Relaxed surfaces of RuZnNi6 (P-6m2)

Miller indices refer to the conventional cell with roughly a = 5.0 Å, c = 4.1 Å. A slab's termination, or an adsorbate's site, needn't be the most stable one. Unless it was free, the lattice is the bulk crystal's, which may come from another functional.

A (0001) slab (18 Ni, 3 Ru and 3 Zn atoms, net moment 16.2 μB), relaxed in r2SCAN with the first 8 atoms held:
24
Lattice="5.03 0 0 -2.515 4.3561 0 0 0 24.6974" pbc="T T F"
Ni 1.226 0.708 11.321
Ni 3.804 0.708 11.321
Ru 0 2.904 11.321
Ni 2.515 2.94 11.321
Ni 0 1.43 13.376
Zn 2.515 1.452 13.376
Ni -1.277 3.641 13.376
Ni 1.277 3.641 13.376
Ni 1.265 0.73 7.246
Ni 3.765 0.73 7.246
Ru 0 2.904 7.222
Ni 2.515 2.896 7.246
Ni 0 1.423 9.254
Zn 2.515 1.452 9.3
Ni -1.283 3.645 9.254
Ni 1.283 3.645 9.254
Ni 1.231 0.71 15.438
Ni 3.799 0.71 15.438
Ru 0 2.904 15.434
Ni 2.515 2.935 15.438
Ni 0 1.439 17.442
Ni -1.269 3.637 17.442
Ni 1.269 3.637 17.442
Zn 2.515 1.452 17.572

A (10-10) slab (18 Ni, 3 Ru and 3 Zn atoms, net moment 15.4 μB), relaxed in r2SCAN with the first 8 atoms held:
24
Lattice="4.111 0 0 0 5.03 0 0 0 26.0655" pbc="T T F"
Ni 2.055 1.277 11.566
Ni 2.055 3.753 11.566
Ru 0 0 12.303
Ni 0 2.515 12.267
Ni 2.055 0 13.777
Zn 2.055 2.515 13.755
Ni 0 1.226 14.499
Ni 0 3.804 14.499
Ni 2.055 1.252 7.354
Ni 2.055 3.778 7.354
Ni 0 0 7.904
Ru 0 2.515 7.894
Ni 2.055 2.515 9.444
Zn 2.055 0 9.451
Ni 0 1.294 10.124
Ni 0 3.736 10.124
Ni 2.055 1.227 15.936
Ni 2.055 3.803 15.936
Ni 0 0 16.636
Ru 0 2.515 16.64
Ni 2.055 2.515 18.132
Zn 2.055 0 18.277
Ni 0 1.256 18.719
Ni 0 3.774 18.719

A (20-21) slab (36 Ni, 6 Ru and 6 Zn atoms, net moment 32.1 μB), relaxed in r2SCAN with the first 16 atoms held:
48
Lattice="5.03 0 0 2.515 9.3046 0 0 0 24.4154" pbc="T T F"
Ni 1.289 1.925 11.107
Ni 3.741 1.925 11.107
Ru 2.515 6.585 11.091
Ni 5.03 6.602 11.059
Ni 2.515 4.079 11.432
Zn 5.03 4.089 11.412
Ni 3.792 8.747 11.402
Ni 6.268 8.747 11.402
Ni 2.515 0.93 12.984
Ru 5.03 0.913 13.016
Ni 3.741 5.557 13.032
Ni 6.319 5.557 13.032
Ni 1.277 3.075 13.327
Ni 3.753 3.075 13.327
Zn 5.03 7.722 13.337
Ni 2.515 7.712 13.356
Ru 5.03 8.616 7.236
Ni 1.244 4.009 7.327
Ni 3.786 4.009 7.327
Zn 2.515 6.184 7.408
Ni 2.515 8.697 7.365
Ni 1.24 1.471 7.581
Ni 3.79 1.471 7.581
Ni 5.03 6.084 7.636
Ru 2.515 2.929 9.135
Ni 5.03 2.978 9.14
Ni 3.788 7.586 9.158
Ni 6.272 7.586 9.158
Ni 2.515 0.428 9.483
Zn 5.03 0.483 9.535
Ni 3.778 5.121 9.478
Ni 6.282 5.121 9.478
Ni 2.515 4.586 14.904
Ru 5.03 4.529 14.958
Ni 3.751 9.188 14.963
Ni 6.309 9.188 14.963
Zn 2.515 2.055 15.241
Ni 5.03 2.045 15.295
Ni 3.752 6.715 15.267
Ni 6.308 6.715 15.267
Ni 1.272 3.513 16.85
Ni 3.758 3.513 16.85
Ni 2.515 8.214 16.803
Ru 5.03 8.159 16.902
Ni 1.245 1.005 17.104
Ni 3.785 1.005 17.104
Ni 5.03 5.648 17.118
Zn 2.515 5.709 17.235

A (30-31) slab (48 Ni, 8 Ru and 8 Zn atoms, net moment 42.4 μB), relaxed in r2SCAN with the first 24 atoms held:
64
Lattice="5.03 0 0 2.515 13.0796 0 0 0 24.7436" pbc="T T F"
Ni 1.289 2.661 10.684
Ni 3.741 2.661 10.684
Ni 2.515 4.84 10.688
Zn 5.03 4.847 10.667
Ni 1.277 0.249 11.341
Ni 3.753 0.249 11.341
Ni 5.03 11.157 11.317
Ru 2.515 11.145 11.352
Zn 5.03 8.723 12.036
Ni 1.289 6.537 12.053
Ni 3.741 6.537 12.053
Ni 2.515 8.716 12.057
Ru 5.03 1.942 12.721
Ni 2.515 1.954 12.687
Ni 1.277 4.125 12.71
Ni 3.753 4.125 12.71
Ni 3.741 10.414 13.423
Ni 6.319 10.414 13.423
Ni 2.515 12.592 13.426
Zn 5.03 12.6 13.405
Ni 2.515 5.83 14.056
Ru 5.03 5.818 14.09
Ni 3.753 8.002 14.08
Ni 6.307 8.002 14.08
Ru 5.03 12.569 7.256
Ni 1.24 1.653 7.388
Ni 3.79 1.653 7.388
Ni 2.515 12.647 7.351
Zn 2.515 10.18 7.782
Ni 3.789 8.03 8.012
Ni 6.271 8.03 8.012
Ni 5.03 10.127 8.018
Ru 2.515 3.42 8.573
Ni 5.03 3.431 8.561
Ni 1.244 5.565 8.62
Ni 3.786 5.565 8.62
Ni 2.515 0.931 9.331
Ni 3.787 11.839 9.296
Ni 6.273 11.839 9.296
Zn 5.03 0.978 9.38
Ru 2.515 7.238 9.955
Ni 5.03 7.279 9.967
Ni 3.778 9.451 9.977
Ni 6.282 9.451 9.977
Ni 1.235 1.214 14.792
Ni 3.795 1.214 14.792
Zn 2.515 3.388 14.751
Ni 5.03 3.391 14.789
Ni 2.515 9.715 15.416
Ru 5.03 9.694 15.436
Ni 3.748 11.899 15.455
Ni 6.312 11.899 15.455
Ni 1.252 5.053 16.111
Ni 3.778 5.053 16.111
Ni 5.03 7.254 16.162
Zn 2.515 7.2 16.267
Ni 1.237 2.645 16.747
Ni 3.793 2.645 16.747
Ni 5.03 0.537 16.756
Ru 2.515 0.498 16.857
Ni 3.744 9.057 17.4
Ni 6.316 9.057 17.4
Ni 5.03 11.156 17.429
Zn 2.515 11.257 17.575
